Relaxed point defects in InAl3As4 (P-43m)

Each is one defect in a periodic cell, named by the atoms that it adds and removes. Nearby atoms may have rearranged, and its site needn't be the most stable one. Unless it was free, the lattice is the bulk crystal's, which may come from another functional.

Ge in place of one As atom (Al18As23GeIn6, charge +3, atomic moments summing to 1.1 μB), loosely relaxed in r2SCAN:
48
Lattice="-5.7798 -5.7798 5.7798 -5.7798 5.7798 5.7798 -5.7798 0 -11.5596" pbc="T T T"
As -7.296 -1.498 -9.994
As -7.338 1.474 -7.248
Al -8.576 -2.8 -5.933
In -5.745 0.007 -5.816
Al -8.69 2.876 -5.747
As -7.288 -1.526 -4.253
As -10.068 1.49 -4.287
Ge -9.814 -4.047 -4.017
Al -8.667 0.024 -2.907
Al -2.884 -0.018 -2.886
Al -11.522 2.879 -2.906
Al -5.766 2.854 -2.875
Al -11.75 -2.82 -2.827
As -10.016 -1.56 -1.56
As -13.035 1.488 -1.551
As -7.282 -4.25 -1.522
As -15.783 -1.48 -1.494
As -4.264 -1.507 -1.509
As -7.282 1.493 -1.511
As -10.049 4.233 -1.482
Al -8.672 -2.915 0.018
In -11.577 -0.014 -0.012
In -5.781 -0.013 -0.008
Al -8.632 2.863 0.013
As -10.052 -4.294 1.522
As -13.022 -1.555 1.483
As -7.299 -1.504 1.486
As -10.026 1.474 1.482
As -4.295 1.524 1.498
As -7.288 4.286 1.506
Al -5.796 -2.869 2.854
Al -8.655 -0.012 2.886
Al -2.932 0.028 2.879
Al -11.513 2.868 2.871
Al -5.798 2.903 2.894
Al -14.332 -0.149 2.974
As -10.056 -1.506 4.243
As -4.31 -1.49 4.246
As -7.306 -4.209 4.268
As -7.289 1.513 4.269
In -5.942 5.666 5.644
Al -8.721 -2.869 5.785
In -11.528 -0.047 5.788
In -5.794 0.009 5.767
Al -8.659 2.895 5.765
As -7.335 -1.469 7.254
As -10.078 1.542 7.265
Al -8.696 0.042 8.635

Ge in place of one As atom (Al36As47GeIn12, charge -1), relaxed in r2SCAN:
96
Lattice="5.7798 11.5596 5.7798 5.7798 5.7798 -11.5596 -5.7798 11.5596 -5.7798" pbc="T T T"
Ge 1.532 18.876 -15.805
Al 2.864 17.344 -14.472
Al -0.005 14.461 -14.45
Al 2.893 23.101 -14.444
As 4.274 13.066 -13.063
As 1.51 15.822 -13.054
As 4.27 18.841 -13.067
As 4.264 24.634 -13.074
Al 2.903 8.669 -11.56
In 5.781 11.547 -11.556
In 0.005 11.574 -11.558
Al 2.888 14.445 -11.556
Al -2.889 14.451 -11.55
In 0.001 17.355 -11.585
In 5.779 17.363 -11.557
Al 2.892 20.235 -11.569
In 5.777 23.136 -11.56
As -1.492 15.845 -10.064
As 4.28 15.837 -10.059
As 1.511 18.851 -10.055
As 4.279 21.619 -10.057
As 4.265 10.063 -10.044
As 1.515 13.071 -10.046
As 7.29 13.062 -10.047
As 7.296 18.845 -10.041
As 7.288 24.63 -10.049
Al 2.902 5.768 -8.668
Al 0.007 8.671 -8.667
Al 5.793 8.652 -8.685
Al -2.89 11.548 -8.656
Al 2.882 11.554 -8.668
Al 0.003 14.45 -8.677
Al 5.78 14.449 -8.668
Al 2.89 17.335 -8.672
Al 8.679 17.339 -8.659
Al 5.786 20.235 -8.669
Al 2.891 23.117 -8.667
As 4.25 7.305 -7.285
As 1.494 10.064 -7.27
As 7.269 10.07 -7.267
As -1.507 13.084 -7.307
As 4.264 13.072 -7.288
As 1.504 15.838 -7.285
As 7.284 15.832 -7.28
As 4.271 18.853 -7.293
As 1.503 21.618 -7.279
As 7.284 21.618 -7.278
As 4.268 24.631 -7.287
In 0 5.795 -5.774
Al -2.892 8.681 -5.782
Al 2.88 8.67 -5.774
In -0.028 11.575 -5.776
In 5.781 11.576 -5.77
Al -2.908 14.431 -5.764
Al 2.886 14.451 -5.775
Al 8.676 14.455 -5.766
In 0.007 17.356 -5.777
In 5.785 17.351 -5.78
Al 2.897 20.234 -5.775
In -5.72 11.628 -5.719
As 1.511 7.292 -4.262
As -1.497 10.043 -4.268
As 4.273 10.058 -4.274
As 1.502 13.071 -4.266
As 7.287 13.075 -4.26
As -1.49 15.85 -4.29
As 4.279 15.839 -4.276
As 10.06 15.84 -4.29
As 7.294 18.847 -4.268
As 1.518 18.854 -4.27
As 4.285 21.619 -4.278
Al -0.002 2.889 -2.874
Al -2.889 5.779 -2.888
Al 2.889 5.774 -2.895
Al 0 8.666 -2.888
Al 5.781 8.671 -2.89
Al 2.884 11.556 -2.887
Al -0.013 14.455 -2.885
Al 5.782 14.455 -2.881
Al 2.891 17.337 -2.886
Al 0.011 20.235 -2.882
As 1.514 4.283 -1.513
As 4.268 7.293 -1.514
As 1.499 10.057 -1.497
As 4.264 13.073 -1.507
As 1.501 15.838 -1.499
As 7.281 15.839 -1.493
As 4.27 18.851 -1.511
As 1.489 21.619 -1.498
Al 2.888 8.67 0.004
In 5.778 11.572 0.007
Al 2.888 14.455 0.009
As 4.277 10.053 1.505
As 7.29 13.067 1.516
As 4.28 15.839 1.505
As 4.272 13.056 4.273

Ge in place of one As atom (Al36As47GeIn12, atomic moments summing to 0.6 μB), relaxed in r2SCAN:
96
Lattice="5.7798 11.5596 5.7798 5.7798 5.7798 -11.5596 -5.7798 11.5596 -5.7798" pbc="T T T"
As 1.499 15.799 -13.056
As 4.252 24.612 -13.084
In 5.751 5.814 -11.561
Al 2.885 14.425 -11.563
In -0.012 17.337 -11.591
Al 2.872 20.209 -11.587
As 4.234 10.057 -10.073
As 1.503 13.058 -10.061
As -1.51 15.826 -10.081
As 4.273 15.822 -10.07
As 1.496 18.831 -10.069
As 7.28 18.837 -10.057
As 4.26 21.6 -10.081
As 7.275 24.611 -10.062
Al 5.701 8.618 -8.712
Al 2.862 11.544 -8.678
Al -0.001 14.448 -8.698
Al 5.77 14.435 -8.682
Al 2.88 17.32 -8.688
Al 8.655 17.32 -8.682
Al 5.762 20.218 -8.687
Al 2.878 23.095 -8.684
Al 8.655 23.098 -8.682
Al 5.775 25.993 -8.671
As 4.217 7.275 -7.284
As 1.479 10.045 -7.289
As 7.253 10.016 -7.325
As -1.501 13.063 -7.339
As 4.253 13.057 -7.306
As 1.493 15.829 -7.294
As 7.27 15.826 -7.29
As 4.252 18.838 -7.307
As 10.029 18.854 -7.307
As 1.486 21.604 -7.296
As 7.256 21.607 -7.298
As 4.25 24.615 -7.306
Al 2.86 8.663 -5.782
In 5.767 11.548 -5.808
In -0.031 11.56 -5.792
Al -2.913 14.415 -5.839
Al 2.874 14.436 -5.791
Al 8.659 14.44 -5.792
In -0.014 17.342 -5.79
In 5.762 17.341 -5.794
Al 2.876 20.219 -5.795
Al 8.64 20.226 -5.792
In 5.767 23.124 -5.79
As 1.497 7.275 -4.278
As -1.493 10.02 -4.282
As 4.266 10.045 -4.292
As 7.277 13.05 -4.287
As 1.494 13.052 -4.285
As -1.521 15.815 -4.307
As 4.263 15.825 -4.295
As 10.052 15.833 -4.274
As 1.5 18.841 -4.273
As 7.272 18.833 -4.281
As 4.266 21.6 -4.297
Ge -4.215 13.092 -4.233
Al 2.882 5.764 -2.916
Al -0.004 8.644 -2.894
Al 5.77 8.656 -2.908
Al -2.902 11.509 -2.903
Al 2.874 11.538 -2.903
Al -0.022 14.433 -2.908
Al 5.759 14.433 -2.906
Al 2.876 17.317 -2.899
Al 8.639 17.317 -2.889
Al -0.014 20.228 -2.89
Al 5.765 20.218 -2.901
Al 2.889 23.105 -2.908
As 1.495 4.278 -1.54
As -1.522 7.268 -1.521
As 4.257 7.279 -1.529
As 1.494 10.039 -1.509
As -1.517 13.047 -1.521
As 4.251 13.055 -1.526
As 1.484 15.82 -1.517
As 7.254 15.813 -1.512
As 4.252 18.836 -1.524
As 1.502 21.625 -1.492
In -0.013 5.759 -0.015
Al 2.881 8.655 -0.009
In -0.006 11.559 -0.012
In 5.767 11.561 -0.015
Al 2.873 14.436 -0.014
Al 8.654 14.436 -0.01
In -0.014 17.334 -0.014
In 5.764 17.34 -0.009
Al 2.885 20.216 0.001
As 1.496 7.271 1.494
As 4.269 10.048 1.493
As 7.276 13.053 1.498
As 4.26 15.825 1.484
Al 2.872 5.748 2.868
Al 5.77 14.446 2.87

V in place of one In atom (Al18As24In5V, charge +2), relaxed in r2SCAN:
48
Lattice="-5.7798 -5.7798 5.7798 -5.7798 5.7798 5.7798 -5.7798 0 -11.5596" pbc="T T T"
Al -8.671 0.065 -8.659
As -7.301 1.533 -7.253
Al -8.656 -2.886 -5.834
In -5.79 -0.006 -5.752
Al -8.675 2.908 -5.722
As -10.173 -4.377 -4.393
As -7.306 -1.537 -4.277
As -10.047 1.492 -4.273
Al -11.609 -2.887 -2.885
Al -8.659 -0.017 -2.886
Al -2.897 -0.038 -2.888
Al -11.494 2.907 -2.899
Al -5.781 2.873 -2.882
As -7.295 -4.281 -1.534
As -10.037 -1.548 -1.534
As -4.299 -1.495 -1.502
As -13.043 1.534 -1.541
As -7.289 1.495 -1.501
As -10.052 4.297 -1.495
Al -8.668 -2.922 -0.003
In -11.53 -0.005 -0.041
In -5.804 -0.007 0.029
Al -8.667 2.883 -0.002
As -1.387 -1.373 1.386
As -10.041 -4.28 1.528
As -13.035 -1.49 1.494
As -7.296 -1.547 1.526
As -10.047 1.495 1.494
As -4.299 1.534 1.535
As -7.282 4.301 1.486
Al -5.73 -2.888 2.879
Al -14.439 -0.038 2.88
Al -8.677 -0.018 2.878
Al -11.559 2.873 2.873
Al -5.844 2.909 2.892
As -10.028 -1.541 4.267
As -4.253 -1.495 4.252
As -7.29 1.492 4.267
As -7.167 -4.379 4.392
In -11.541 -0.007 5.74
Al -8.661 2.905 5.718
V -5.782 -5.766 5.782
Al -8.68 -2.885 5.831
In -5.775 0.01 5.773
As -7.3 -1.486 7.3
As -10.038 1.53 7.252
Al -8.665 0.064 8.651
As -10.179 -1.37 10.172

V in place of one In atom (Al18As24In5V, atomic moments summing to 1.8 μB), relaxed in r2SCAN:
48
Lattice="-5.7798 -5.7798 5.7798 -5.7798 5.7798 5.7798 -5.7798 0 -11.5596" pbc="T T T"
Al -8.656 0.01 -8.68
As -7.293 1.52 -7.278
Al -8.682 -2.902 -5.793
In -5.784 0 -5.778
Al -8.686 2.912 -5.777
As -10.122 -4.338 -4.346
As -7.296 -1.517 -4.281
As -10.05 1.504 -4.277
Al -11.567 -2.903 -2.909
Al -8.666 -0.003 -2.893
Al -2.875 0.001 -2.876
Al -11.55 2.913 -2.913
Al -5.779 2.886 -2.89
As -7.289 -4.278 -1.519
As -10.048 -1.522 -1.522
As -4.278 -1.503 -1.509
As -13.06 1.524 -1.527
As -7.282 1.498 -1.5
As -10.051 4.282 -1.507
Al -8.667 -2.899 -0.003
In -11.557 -0.002 -0.027
In -5.774 -0.002 0.017
Al -8.668 2.892 -0.002
As -1.442 -1.432 1.437
As -10.046 -4.277 1.512
As -13.055 -1.5 1.5
As -7.285 -1.52 1.514
As -10.054 1.499 1.495
As -4.277 1.524 1.522
As -7.284 4.284 1.499
Al -5.772 -2.905 2.903
Al -14.461 0.001 2.868
Al -8.669 -0.003 2.886
Al -11.56 2.887 2.882
Al -5.787 2.915 2.907
As -7.217 -4.339 4.343
As -10.039 -1.52 4.271
As -4.264 -1.501 4.262
As -7.287 1.505 4.271
V -5.781 -5.774 5.781
Al -8.654 -2.901 5.787
In -11.548 -0.002 5.767
In -5.778 0.002 5.774
Al -8.652 2.91 5.773
As -7.292 -1.496 7.291
As -10.045 1.518 7.274
Al -8.682 0.011 8.675
As -10.12 -1.429 10.121

V in place of one In atom (Al18As24In5V, charge -2, atomic moments summing to 2.8 μB), relaxed in r2SCAN:
48
Lattice="-5.7798 -5.7798 5.7798 -5.7798 5.7798 5.7798 -5.7798 0 -11.5596" pbc="T T T"
As -7.246 -1.425 -10.089
As -7.31 1.513 -7.294
Al -8.707 -2.948 -5.76
In -5.798 0.009 -5.804
Al -8.698 2.943 -5.818
As -10.093 -4.363 -4.312
As -7.297 -1.505 -4.287
As -10.063 1.533 -4.288
Al -11.537 -2.944 -2.928
Al -5.787 -2.876 -2.886
Al -14.455 -0.04 -2.883
Al -8.679 0.019 -2.91
Al -2.872 0.032 -2.885
Al -11.594 2.934 -2.916
As -7.272 -4.268 -1.488
As -10.053 -1.503 -1.523
As -4.267 -1.497 -1.517
As -13.068 1.503 -1.523
As -7.281 1.508 -1.508
As -10.049 4.277 -1.509
Al -8.666 -2.87 -0.001
In -11.568 -0.002 -0.018
In -5.764 0.003 0.008
Al -8.67 2.897 -0.002
As -10.066 -4.267 1.485
As -13.069 -1.494 1.51
As -7.277 -1.5 1.516
As -10.059 1.507 1.504
As -4.268 1.507 1.518
As -7.289 4.279 1.501
Al -11.554 -2.877 2.879
Al -5.797 -2.946 2.919
Al -14.464 0.033 2.879
Al -8.656 0.019 2.902
Al -2.882 -0.039 2.877
Al -5.746 2.937 2.912
As -7.24 -4.364 4.304
As -10.038 -1.509 4.277
As -4.278 -1.533 4.276
As -7.276 1.534 4.283
Al -8.627 -2.945 5.752
In -11.536 0.004 5.792
In -5.777 -0.017 5.773
Al -8.642 2.941 5.814
V -5.782 5.773 5.781
As -7.274 -1.528 7.275
As -10.027 1.508 7.287
As -10.096 -1.419 10.088

V in place of one In atom (Al18As24In5V, charge -4, atomic moments summing to 2.4 μB), relaxed in r2SCAN:
48
Lattice="-5.7798 -5.7798 5.7798 -5.7798 5.7798 5.7798 -5.7798 0 -11.5596" pbc="T T T"
As -7.316 1.514 -7.294
Al -8.704 -2.955 -5.757
In -5.799 0.01 -5.801
Al -8.7 2.95 -5.821
As -10.091 -4.379 -4.317
As -7.304 -1.502 -4.284
As -10.065 1.542 -4.289
Al -11.531 -2.955 -2.931
Al -5.787 -2.873 -2.89
Al -14.435 -0.038 -2.895
Al -8.683 0.027 -2.911
Al -2.88 0.033 -2.891
Al -11.593 2.942 -2.917
As -7.267 -4.261 -1.485
As -10.048 -1.508 -1.531
As -4.265 -1.498 -1.519
As -13.061 1.501 -1.523
As -7.286 1.513 -1.506
As -10.046 4.282 -1.512
Al -8.664 -2.865 0.002
In -11.558 -0.01 -0.017
In -5.773 -0.003 0.005
Al -8.673 2.897 -0.002
As -10.072 -4.26 1.485
As -13.07 -1.496 1.511
As -7.277 -1.504 1.526
As -1.485 -1.413 1.486
As -10.059 1.511 1.505
As -4.277 1.507 1.52
As -7.293 4.281 1.501
Al -5.798 -2.959 2.92
Al -11.557 -2.875 2.884
Al -14.454 0.034 2.883
Al -8.652 0.027 2.901
Al -2.9 -0.033 2.888
Al -5.747 2.947 2.915
As -7.237 -4.381 4.306
As -10.029 -1.51 4.271
As -4.282 -1.544 4.281
As -7.277 1.543 4.285
Al -8.626 -2.955 5.748
In -11.534 0 5.787
In -5.775 -0.017 5.77
Al -8.643 2.945 5.815
V -5.788 5.754 5.788
As -7.266 -1.539 7.268
As -10.022 1.505 7.286
As -10.084 -1.397 10.076

V in place of one In atom (Al18As24In5V, charge -3, atomic moments summing to 3 μB), relaxed in r2SCAN:
48
Lattice="-5.7798 -5.7798 5.7798 -5.7798 5.7798 5.7798 -5.7798 0 -11.5596" pbc="T T T"
As -7.284 1.5 -7.301
Al -8.716 -2.928 -5.751
In -5.769 0.014 -5.799
Al -8.702 2.913 -5.83
As -10.123 -4.329 -4.337
As -7.283 -1.49 -4.285
As -10.062 1.519 -4.284
As -13.007 4.328 -4.33
Al -11.536 -2.924 -2.935
Al -5.783 -2.872 -2.886
Al -8.678 0.02 -2.904
Al -11.604 2.917 -2.923
Al -2.837 0.04 -2.846
As -7.294 -4.262 -1.506
As -10.059 -1.492 -1.511
As -4.249 -1.512 -1.512
As -13.085 1.503 -1.507
As -7.275 1.511 -1.503
As -10.049 4.271 -1.521
Al -8.666 -2.86 0.001
In -11.585 -0.002 -0.01
In -5.75 -0.003 -0.005
Al -8.669 2.898 -0.002
As -10.045 -4.262 1.505
As -13.085 -1.507 1.502
As -7.271 -1.489 1.509
As -10.066 1.511 1.499
As -4.257 1.501 1.5
As -7.286 4.273 1.512
Al -14.498 0.04 2.84
Al -2.85 -0.044 2.847
Al -11.559 -2.873 2.878
Al -5.801 -2.93 2.934
Al -8.659 0.022 2.896
Al -5.739 2.911 2.914
As -7.218 -4.328 4.339
As -10.055 -1.491 4.274
As -4.262 -1.517 4.263
As -7.279 1.519 4.283
As -4.322 4.313 4.314
Al -8.625 -2.921 5.748
In -11.562 0.014 5.788
In -5.775 -0.031 5.773
Al -8.635 2.917 5.829
V -5.769 5.754 5.769
As -7.29 -1.51 7.289
As -10.053 1.5 7.298
Al -8.708 -0.043 8.706

V in place of one In atom (Al18As24In5V, charge -1, atomic moments summing to 2.4 μB), relaxed in r2SCAN:
48
Lattice="-5.7798 -5.7798 5.7798 -5.7798 5.7798 5.7798 -5.7798 0 -11.5596" pbc="T T T"
As -7.285 1.515 -7.291
Al -8.699 -2.919 -5.769
In -5.78 0.003 -5.791
Al -8.674 2.921 -5.809
As -10.133 -4.353 -4.374
As -13.05 -1.512 -4.287
As -7.291 -1.504 -4.286
As -10.056 1.531 -4.285
Al -11.537 -2.927 -2.934
Al -5.783 -2.881 -2.894
Al -8.672 0.013 -2.905
Al -2.859 0.037 -2.857
Al -11.579 2.924 -2.908
As -7.287 -4.273 -1.514
As -10.048 -1.511 -1.525
As -4.273 -1.498 -1.513
As -15.826 -1.434 -1.504
As -13.064 1.518 -1.52
As -7.281 1.505 -1.503
As -10.043 4.286 -1.518
Al -8.667 -2.884 -0.002
In -11.562 -0.002 -0.025
In -5.77 0 0.015
Al -8.668 2.901 -0.003
As -10.049 -4.273 1.508
As -13.062 -1.496 1.505
As -7.284 -1.508 1.516
As -1.52 -1.443 1.505
As -10.056 1.504 1.496
As -4.273 1.52 1.516
As -7.293 4.288 1.509
Al -14.476 0.037 2.85
Al -11.555 -2.881 2.886
Al -5.798 -2.928 2.925
Al -8.663 0.013 2.897
Al -2.905 -0.004 2.905
Al -5.759 2.928 2.904
As -10.041 -1.509 4.276
As -4.285 -1.514 4.281
As -7.282 1.531 4.28
As -7.2 -4.354 4.365
Al -8.635 -2.92 5.764
In -11.553 -0.001 5.778
In -5.778 -0.001 5.775
Al -8.666 2.918 5.803
V -5.784 5.663 5.784
As -10.053 1.51 7.285
Al -8.653 -0.005 8.651

V in place of one In atom (Al18As24In5V, charge +1, atomic moments summing to 1.1 μB), relaxed in r2SCAN:
48
Lattice="-5.7798 -5.7798 5.7798 -5.7798 5.7798 5.7798 -5.7798 0 -11.5596" pbc="T T T"
Al -8.644 0.031 -8.688
As -7.286 1.517 -7.273
As -10.156 4.348 -7.182
Al -8.655 -2.893 -5.827
In -5.774 -0.005 -5.769
Al -8.667 2.905 -5.755
As -10.148 -4.335 -4.393
As -7.295 -1.524 -4.291
As -10.04 1.495 -4.282
Al -11.583 -2.896 -2.9
Al -8.655 -0.011 -2.895
Al -2.87 -0.019 -2.878
Al -11.513 2.906 -2.911
Al -5.77 2.88 -2.89
As -7.295 -4.28 -1.542
As -10.037 -1.534 -1.534
As -4.287 -1.501 -1.515
As -13.044 1.52 -1.543
As -7.277 1.496 -1.507
As -10.043 4.288 -1.508
Al -8.662 -2.91 -0.01
In -11.537 -0.006 -0.04
In -5.783 -0.006 0.016
Al -8.662 2.887 -0.01
As -10.03 -4.28 1.52
As -13.036 -1.498 1.493
As -7.284 -1.533 1.511
As -10.047 1.497 1.487
As -4.283 1.523 1.524
As -7.281 4.291 1.485
Al -5.743 -2.9 2.877
Al -14.455 -0.019 2.856
Al -8.669 -0.012 2.872
Al -11.558 2.88 2.867
Al -5.814 2.91 2.89
As -4.248 -1.499 4.242
As -10.028 -1.527 4.266
As -7.285 1.496 4.26
As -7.179 -4.336 4.375
In -11.547 -0.006 5.742
Al -8.658 2.902 5.735
V -5.778 -5.769 5.776
Al -8.668 -2.892 5.807
In -5.77 0.006 5.765
As -7.178 4.344 7.169
As -7.295 -1.491 7.294
As -10.039 1.512 7.253
Al -8.682 0.029 8.668

Zn in place of one In atom (Al18As24In5Zn, charge -1), relaxed in r2SCAN:
48
Lattice="-5.7798 -5.7798 5.7798 -5.7798 5.7798 5.7798 -5.7798 0 -11.5596" pbc="T T T"
Al -8.634 -0.018 -8.703
As -7.294 1.517 -7.288
Al -8.711 -2.925 -5.767
In -5.788 0.002 -5.786
Al -8.705 2.922 -5.81
As -10.141 -4.356 -4.361
As -7.297 -1.516 -4.283
As -10.056 1.511 -4.28
Al -11.546 -2.925 -2.931
Al -5.778 -2.881 -2.888
Al -8.671 0.004 -2.897
Al -2.851 0.029 -2.856
Al -11.587 2.923 -2.93
As -7.29 -4.277 -1.517
As -10.056 -1.516 -1.522
As -4.261 -1.503 -1.504
As -13.071 1.521 -1.521
As -7.282 1.504 -1.499
As -10.058 4.278 -1.517
Al -8.668 -2.887 -0.003
In -11.571 0 -0.024
In -5.764 0 0.014
Al -8.669 2.905 0
As -1.42 -1.415 1.418
As -10.047 -4.277 1.51
As -13.074 -1.5 1.498
As -7.278 -1.514 1.515
As -10.057 1.504 1.496
As -4.264 1.52 1.514
As -7.278 4.281 1.511
Al -11.561 -2.883 2.883
Al -5.793 -2.925 2.927
Al -14.487 0.027 2.85
Al -8.664 0.004 2.89
Al -5.75 2.921 2.921
As -10.039 -1.517 4.273
As -4.262 -1.504 4.261
As -7.281 1.513 4.274
As -7.196 -4.357 4.358
Al -8.626 -2.924 5.76
In -11.547 0.002 5.776
In -5.778 -0.01 5.774
Al -8.631 2.922 5.807
Zn -5.776 5.775 5.775
As -7.294 -1.502 7.292
As -10.045 1.517 7.282
Al -8.703 -0.017 8.697
As -10.135 -1.42 10.132

Ni in place of one Al atom (Al17As24In6Ni, charge -1, atomic moments summing to 1.6 μB), loosely relaxed in r2SCAN:
48
Lattice="-5.7798 -5.7798 5.7798 -5.7798 5.7798 5.7798 -5.7798 0 -11.5596" pbc="T T T"
As -7.297 -1.48 -10.037
Al -8.679 0.031 -8.629
As -10.057 -1.508 -7.27
As -7.313 1.592 -7.306
Al -8.633 -2.904 -5.789
In -5.8 0.054 -5.843
Al -8.706 2.876 -5.769
In -11.538 -5.728 -5.723
In -11.594 -0.063 -5.719
As -10.016 -4.205 -4.255
As -7.259 -1.479 -4.301
As -10.076 1.49 -4.26
As -13.018 -1.581 -4.164
Ni -11.561 -3.009 -2.908
Al -14.439 -0.026 -2.894
Al -8.693 -0.035 -2.883
Al -2.89 0.017 -2.888
Al -11.562 2.896 -2.89
As -10.119 -1.594 -1.613
As -7.266 -4.271 -1.509
As -4.271 -1.503 -1.508
As -13.046 1.49 -1.518
As -7.295 1.501 -1.52
As -10.043 4.296 -1.522
Al -8.694 -2.866 -0.05
In -11.524 -0.061 -0.062
In -5.79 0.004 -0.003
Al -8.675 2.896 -0.011
As -10.047 -4.268 1.484
As -13.059 -1.51 1.49
As -7.3 -1.509 1.494
As -10.058 1.49 1.482
As -4.297 1.507 1.514
As -7.29 4.279 1.508
Al -11.556 -2.891 2.878
Al -5.79 -2.886 2.902
Al -14.434 0.023 2.853
Al -8.672 0.006 2.89
Al -11.554 2.895 2.867
Al -5.793 2.893 2.914
As -7.295 -4.264 4.3
As -10.043 -1.513 4.284
As -7.286 1.488 4.302
As -4.303 4.296 4.299
Al -8.652 -2.865 5.834
In -11.549 0.003 5.78
Al -8.667 2.898 5.794
As -10.053 1.507 7.3

Ni in place of one Al atom (Al17As24In6Ni, charge +1, atomic moments summing to 1.4 μB), loosely relaxed in r2SCAN:
48
Lattice="-5.7798 -5.7798 5.7798 -5.7798 5.7798 5.7798 -5.7798 0 -11.5596" pbc="T T T"
As -7.288 -1.48 -10.035
As -10.029 -1.487 -7.296
As -7.274 1.65 -7.341
As -10.095 4.298 -7.238
Al -8.637 -2.87 -5.808
In -5.748 0.07 -5.832
Al -8.706 2.917 -5.751
In -11.591 -5.709 -5.736
In -11.562 -0.072 -5.746
As -7.251 -1.48 -4.324
As -10.076 1.477 -4.271
As -10.077 -4.131 -4.213
As -13.052 -1.642 -4.201
Ni -11.562 -2.89 -2.887
Al -14.448 -0.039 -2.85
Al -8.673 -0.037 -2.928
Al -2.891 -0.009 -2.891
Al -11.562 2.896 -2.89
Al -5.806 2.886 -2.885
As -10.072 -1.643 -1.574
As -7.247 -4.259 -1.499
As -4.264 -1.52 -1.507
As -13.047 1.48 -1.507
As -7.316 1.479 -1.519
As -10.052 4.297 -1.525
Al -8.639 -2.916 0.019
In -11.555 -0.07 -0.038
In -5.79 -0.016 -0.019
Al -8.673 2.891 -0.015
As -10.054 -4.259 1.518
As -13.093 -1.483 1.518
As -7.279 -1.508 1.508
As -10.045 1.468 1.467
As -4.317 1.519 1.499
As -7.293 4.263 1.508
Al -5.758 -2.893 2.883
Al -8.672 -0.012 2.89
Al -14.45 0.058 2.915
Al -2.891 0.058 2.863
Al -11.537 2.887 2.855
Al -5.808 2.885 2.926
As -7.29 -4.258 4.261
As -10.062 -1.513 4.27
As -7.298 1.465 4.316
Al -8.702 -2.917 5.763
In -11.548 -0.014 5.793
Al -8.668 2.889 5.799
As -10.026 1.478 7.301

Ni in place of one Al atom (Al17As24In6Ni, charge +3), relaxed in r2SCAN:
48
Lattice="-5.7798 -5.7798 5.7798 -5.7798 5.7798 5.7798 -5.7798 0 -11.5596" pbc="T T T"
As -7.299 1.645 -7.416
As -10.107 4.326 -7.224
In -5.717 0.078 -5.861
Al -8.646 -2.838 -5.787
Al -8.709 2.941 -5.769
In -11.566 -0.057 -5.732
As -7.251 -1.45 -4.333
As -10.077 1.496 -4.282
As -10.071 -4.127 -4.128
As -13.076 -1.651 -4.118
Al -8.641 0.017 -2.955
Ni -11.573 -2.887 -2.882
Al -2.898 -0.006 -2.891
Al -11.57 2.9 -2.889
Al -5.786 2.887 -2.888
Al -14.491 0.011 -2.82
As -10.054 -1.656 -1.659
As -7.237 -4.26 -1.521
As -4.268 -1.519 -1.521
As -13.064 1.502 -1.494
As -7.302 1.505 -1.517
As -10.043 4.278 -1.525
In -11.569 -0.056 -0.053
Al -8.624 -2.941 0.01
In -5.797 -0.033 -0.036
Al -8.665 2.885 0.002
In -0.079 0.078 0.074
As -10.053 -4.254 1.505
As -13.069 -1.502 1.496
As -7.293 -1.505 1.498
As -1.533 -1.498 1.528
As -10.038 1.456 1.459
As -4.34 1.523 1.523
As -7.302 4.267 1.521
Al -2.939 0.004 2.849
Al -11.539 2.892 2.824
Al -5.788 -2.896 2.886
Al -14.418 0.002 2.933
Al -8.675 -0.02 2.89
Al -5.824 2.894 2.956
As -7.306 -4.25 4.277
As -10.059 -1.507 4.276
As -4.289 -1.506 4.288
As -7.316 1.455 4.325
Al -8.729 -2.935 5.775
In -11.551 -0.031 5.81
Al -8.689 2.882 5.784
As -10.052 1.499 7.3

Ni in place of one Al atom (Al17As24In6Ni, charge -3), relaxed in r2SCAN:
48
Lattice="-5.7798 -5.7798 5.7798 -5.7798 5.7798 5.7798 -5.7798 0 -11.5596" pbc="T T T"
As -7.266 -1.494 -10.038
Al -8.622 0.018 -8.578
As -7.189 1.593 -7.386
As -10.025 4.252 -7.289
As -10.04 -1.526 -7.247
In -5.875 0.021 -5.822
Al -8.619 2.795 -5.825
Al -8.703 -2.983 -5.713
In -11.612 -0.078 -5.702
As -7.297 -1.524 -4.251
As -10.046 1.479 -4.267
As -10.132 -4.189 -4.154
As -12.972 -1.627 -4.159
Ni -11.549 -2.906 -2.884
Al -5.796 -2.893 -2.877
Al -14.382 -0.056 -2.937
Al -2.883 0.017 -2.879
Al -11.553 2.855 -2.879
Al -8.719 -0.055 -2.822
As -10.124 -1.629 -1.601
As -7.298 -4.283 -1.497
As -4.274 -1.501 -1.491
As -13.056 1.479 -1.49
As -7.28 1.511 -1.497
As -10.057 4.283 -1.5
In -11.486 -0.079 -0.061
Al -8.714 -2.839 -0.03
In -5.778 0.015 0.029
Al -8.676 2.903 0.004
In -17.227 0.02 0.059
As -10.059 -4.295 1.492
As -13.061 -1.524 1.484
As -7.284 -1.509 1.53
As -10.064 1.512 1.513
As -4.245 1.496 1.52
As -7.271 4.28 1.515
Al -14.481 0.016 2.82
Al -11.555 -2.886 2.872
Al -5.77 -2.888 2.93
Al -8.662 0.029 2.902
Al -5.75 2.886 2.899
As -7.266 -4.296 4.31
As -10.039 -1.511 4.273
As -7.26 1.514 4.291
Al -8.607 -2.839 5.833
In -11.546 0.013 5.772
Al -8.649 2.903 5.801
As -10.045 1.509 7.3
